Relaxed surfaces of CrAg3F6 (R-3c)

Miller indices refer to the conventional cell with roughly a = 9.5 Å, c = 11.0 Å. A slab's termination, or an adsorbate's site, needn't be the most stable one. Unless it was free, the lattice is the bulk crystal's, which may come from another functional.

A (01-12) slab with CO added as an adsorbate (12 Ag, 1 C, 4 Cr, 24 F and 1 O atoms, net moment 12 μB), relaxed in r2SCAN with the first 23 atoms held:
42
Lattice="6.6233 0 0 0 9.5425 0 0 0 23.5741" pbc="T T F"
Ag 4.192 7.124 6.437
F 3.279 3.657 6.726
F 0.078 1.115 6.754
F 2.306 6.227 7.116
F 6.055 7.987 7.117
Ag 2.284 1.622 7.502
Ag 5.472 3.071 7.553
F 4.383 0.454 8.03
Cr 6.251 0.005 8.227
F 0.954 4.159 8.192
Cr 2.787 4.734 8.216
F 4.604 5.351 8.24
F 1.454 9.085 8.451
Ag 0.104 6.428 8.945
Ag 3.415 7.886 8.945
F 6.498 1.575 9.265
F 3.186 3.196 9.265
F 2.369 5.779 9.811
F 5.68 8.534 9.811
Ag 4.341 1.459 10.537
Ag 1.029 3.313 10.537
F 6.313 5.779 11.263
F 3.001 8.534 11.263
F 2.366 1.655 11.68
F 5.373 3.254 11.787
Ag 1.968 6.345 12.132
Ag 5.185 7.83 12.058
F 0.52 9.328 12.339
Cr 2.367 0.07 12.745
Cr 5.84 4.782 12.847
F 4.091 5.503 12.784
F 1.001 4.045 12.898
F 4.222 0.354 13.152
Ag 3.15 3.196 13.507
Ag 6.201 1.676 13.608
F 6.475 6.302 13.838
F 2.211 8.069 13.865
F 1.838 1.207 14.186
F 5.304 3.724 14.349
Ag 0.075 8.375 14.64
C 5.513 9.537 15.756
O 4.77 0.564 16.388

A (01-12) slab (12 Ag, 4 Cr and 24 F atoms, net moment 12 μB), relaxed in r2SCAN with the first 23 atoms held:
40
Lattice="6.6233 0 0 0 9.5425 0 0 0 23.5741" pbc="T T F"
Ag 4.192 7.124 6.437
F 3.279 3.657 6.726
F 0.078 1.115 6.754
F 2.306 6.227 7.116
F 6.055 7.987 7.117
Ag 2.284 1.622 7.502
Ag 5.472 3.071 7.553
F 4.383 0.454 8.03
Cr 6.251 0.005 8.227
F 0.954 4.159 8.192
Cr 2.787 4.734 8.216
F 4.604 5.351 8.24
F 1.454 9.085 8.451
Ag 0.104 6.428 8.945
Ag 3.415 7.886 8.945
F 6.498 1.575 9.265
F 3.186 3.196 9.265
F 2.369 5.779 9.811
F 5.68 8.534 9.811
Ag 4.341 1.459 10.537
Ag 1.029 3.313 10.537
F 6.313 5.779 11.263
F 3.001 8.534 11.263
F 5.445 3.227 11.696
F 2.402 1.67 11.761
Ag 5.142 7.784 12.029
Ag 1.902 6.343 12.131
F 0.544 9.324 12.261
F 3.987 5.37 12.63
Cr 2.376 0.033 12.766
Cr 5.759 4.754 12.816
F 0.944 4.089 12.959
F 4.224 0.293 13.241
Ag 6.184 1.654 13.497
Ag 3.023 3.184 13.591
F 2.242 8.005 13.815
F 6.179 6.282 13.883
F 1.725 1.072 14.239
F 5.192 3.651 14.276
Ag 6.588 8.446 14.447
